Relaxed surfaces of CsTaP2O8 (P-3)

Miller indices refer to the conventional cell with roughly a = 5.2 Å, c = 8.8 Å. A slab's termination, or an adsorbate's site, needn't be the most stable one. Unless it was free, the lattice is the bulk crystal's, which may come from another functional.

A (0001) slab (2 Cs, 16 O, 4 P and 2 Ta atoms), relaxed in r2SCAN+rVV10 with the first 12 atoms held:
24
Lattice="5.0412 0 0 -2.5206 4.3658 0 0 0 32.7847" pbc="T T F"
Ta 0 0 12.584
O 0.421 1.539 13.724
O -1.399 3.231 13.724
O 0.977 3.961 13.724
P 0 2.911 14.329
O 0 2.911 15.806
Cs 0 0 16.979
O 2.521 1.455 18.151
P 2.521 1.455 19.628
O 1.543 0.405 20.233
O 3.919 1.134 20.233
O 2.099 2.827 20.233
Cs 0 0 8.564
O 2.521 1.455 9.303
P 2.521 1.455 10.809
O 1.536 0.395 11.354
O 3.931 1.133 11.354
O 2.094 2.838 11.354
Ta 0 0 21.421
O 0.425 1.551 22.496
O -1.39 3.222 22.496
O 0.965 3.958 22.496
P 0 2.911 23.132
O 0 2.911 24.604
